Relaxed structures: Mg3CdSe4

In Mg3CdSe4, one Cd atom in 8 was replaced by Cu or Zn. All runs used one cell of 64 atoms, in which the atoms and the lattice relaxed.

Cu substituting for Cd in Mg3CdSe4 (P-43m), 1 in 8, spin-polarized, relaxed in r2SCAN:
{"group": "P-43m", "cell": {"a": 11.949}, "sites": [["Cd", "1b", 0.5, 0.5, 0.5], ["Cd", "3c", 0, 0.5, 0.5], ["Cd", "3d", 0, 0, 0.5], ["Cu", "1a", 0, 0, 0], ["Mg", "12i", 0.0001, 0.2467, 0.7533], ["Mg", "12i", 0.2497, 0.2497, 0.5003], ["Se", "4e", 0.1186, 0.1186, 0.8814], ["Se", "4e", 0.372, 0.372, 0.372], ["Se", "12i", 0.1269, 0.3707, 0.6293], ["Se", "12i", 0.1277, 0.1277, 0.372]]}

Cu substituting for Cd in Mg3CdSe4 (P-43m), 1 in 8, spin-polarized, relaxed in PBEsol:
{"group": "P-43m", "cell": {"a": 11.906}, "sites": [["Cd", "1b", 0.5, 0.5, 0.5], ["Cd", "3c", 0, 0.5, 0.5], ["Cd", "3d", 0, 0, 0.5], ["Cu", "1a", 0, 0, 0], ["Mg", "12i", 0.0005, 0.2464, 0.7536], ["Mg", "12i", 0.2496, 0.2496, 0.5002], ["Se", "4e", 0.1174, 0.1174, 0.8826], ["Se", "4e", 0.3726, 0.3726, 0.3726], ["Se", "12i", 0.1263, 0.3712, 0.6288], ["Se", "12i", 0.1272, 0.1272, 0.3724]]}

Zn substituting for Cd in Mg3CdSe4 (P-43m), 1 in 8, relaxed in r2SCAN:
{"group": "P-43m", "cell": {"a": 11.955}, "sites": [["Cd", "1b", 0.5, 0.5, 0.5], ["Cd", "3c", 0, 0.5, 0.5], ["Cd", "3d", 0, 0, 0.5], ["Mg", "12i", 0.0001, 0.2474, 0.7526], ["Mg", "12i", 0.2498, 0.2498, 0.5003], ["Se", "4e", 0.12, 0.12, 0.88], ["Se", "4e", 0.3721, 0.3721, 0.3721], ["Se", "12i", 0.127, 0.3709, 0.6291], ["Se", "12i", 0.1278, 0.1278, 0.372], ["Zn", "1a", 0, 0, 0]]}

Zn substituting for Cd in Mg3CdSe4 (P-43m), 1 in 8, relaxed in PBEsol:
{"group": "P-43m", "cell": {"a": 11.915}, "sites": [["Cd", "1b", 0.5, 0.5, 0.5], ["Cd", "3c", 0, 0.5, 0.5], ["Cd", "3d", 0, 0, 0.5], ["Mg", "12i", 0.0002, 0.2474, 0.7526], ["Mg", "12i", 0.2498, 0.2498, 0.5003], ["Se", "4e", 0.1196, 0.1196, 0.8804], ["Se", "4e", 0.3726, 0.3726, 0.3726], ["Se", "12i", 0.1265, 0.3715, 0.6285], ["Se", "12i", 0.1272, 0.1272, 0.3725], ["Zn", "1a", 0, 0, 0]]}
